Relaxed crystal structures

ScGe2 (Cmcm), relaxed in LDA:
{"group": "Cmcm", "cell": {"a": 3.816, "b": 14.506, "c": 3.737}, "sites": [["Sc", "4c", 0, 0.101, 0.25], ["Ge", "4c", 0, 0.749, 0.25], ["Ge", "4c", 0, 0.4411, 0.25]]}

ScAsTe (P4/nmm), relaxed in r2SCAN:
{"group": "P4/nmm", "origin": 2, "cell": {"a": 3.911, "c": 8.773}, "sites": [["As", "2a", 0.75, 0.25, 0], ["Sc", "2c", 0.25, 0.25, 0.2477], ["Te", "2c", 0.25, 0.25, 0.6313]]}

ScGaGe (Cmcm), relaxed in r2SCAN:
{"group": "Cmcm", "cell": {"a": 3.941, "b": 29.713, "c": 3.783}, "sites": [["Sc", "4c", 0, 0.8864, 0.25], ["Sc", "4c", 0, 0.2115, 0.25], ["Ga", "4c", 0, 0.0378, 0.25], ["Ga", "4c", 0, 0.465, 0.25], ["Ge", "4c", 0, 0.6356, 0.25], ["Ge", "4c", 0, 0.3052, 0.25]]}

ScGeBi (Cmcm), relaxed in r2SCAN:
{"group": "Cmcm", "cell": {"a": 4.135, "b": 19.143, "c": 3.731}, "sites": [["Sc", "4c", 0, 0.0703, 0.25], ["Bi", "4c", 0, 0.7896, 0.25], ["Ge", "4c", 0, 0.4516, 0.25]]}

Sc2GeSe (R-3m), relaxed in r2SCAN:
{"group": "R-3m", "cell": {"a": 3.874, "c": 19.297}, "sites": [["Sc", "6c", 0, 0, 0.2547], ["Ge", "3a", 0, 0, 0], ["Se", "3b", 0, 0, 0.5]]}

Sc2GeTe (R-3m), relaxed in r2SCAN:
{"group": "R-3m", "cell": {"a": 4.013, "c": 20.126}, "sites": [["Sc", "6c", 0, 0, 0.2612], ["Ge", "3a", 0, 0, 0], ["Te", "3b", 0, 0, 0.5]]}

Sc4Ge2AsSe (R-3m), relaxed in r2SCAN:
{"group": "R-3m", "cell": {"a": 3.828, "c": 39.283}, "sites": [["Sc", "6c", 0, 0, 0.3737], ["Sc", "6c", 0, 0, 0.1232], ["Ge", "6c", 0, 0, 0.2504], ["As", "3a", 0, 0, 0], ["Se", "3b", 0, 0, 0.5]]}

Sc4Ge2AsSe (R-3m), no spin, relaxed in r2SCAN:
{"group": "R-3m", "cell": {"a": 3.833, "c": 39.196}, "sites": [["Sc", "6c", 0, 0, 0.1231], ["Sc", "6c", 0, 0, 0.3737], ["Ge", "6c", 0, 0, 0.2504], ["As", "3a", 0, 0, 0], ["Se", "3b", 0, 0, 0.5]]}

Sc2GeSe (I41/amd), relaxed in r2SCAN:
{"group": "I4_1/amd", "origin": 2, "cell": {"a": 5.486, "c": 11.037}, "sites": [["Sc", "8e", 0, 0.25, 0.1198], ["Ge", "4a", 0, 0.75, 0.125], ["Se", "4b", 0, 0.25, 0.375]]}

Sc2GeSe (P63/mmc), relaxed in r2SCAN:
{"group": "P6_3/mmc", "cell": {"a": 3.862, "c": 13.054}, "sites": [["Sc", "4f", "1/3", "2/3", 0.6158], ["Ge", "2a", 0, 0, 0], ["Se", "2c", "1/3", "2/3", 0.25]]}

Sc2GeSe (Cmcm), relaxed in r2SCAN:
{"group": "Cmcm", "cell": {"a": 3.888, "b": 21.165, "c": 3.836}, "sites": [["Sc", "4c", 0, 0.0635, 0.25], ["Sc", "4c", 0, 0.3263, 0.25], ["Ge", "4c", 0, 0.4544, 0.25], ["Se", "4c", 0, 0.1914, 0.25]]}
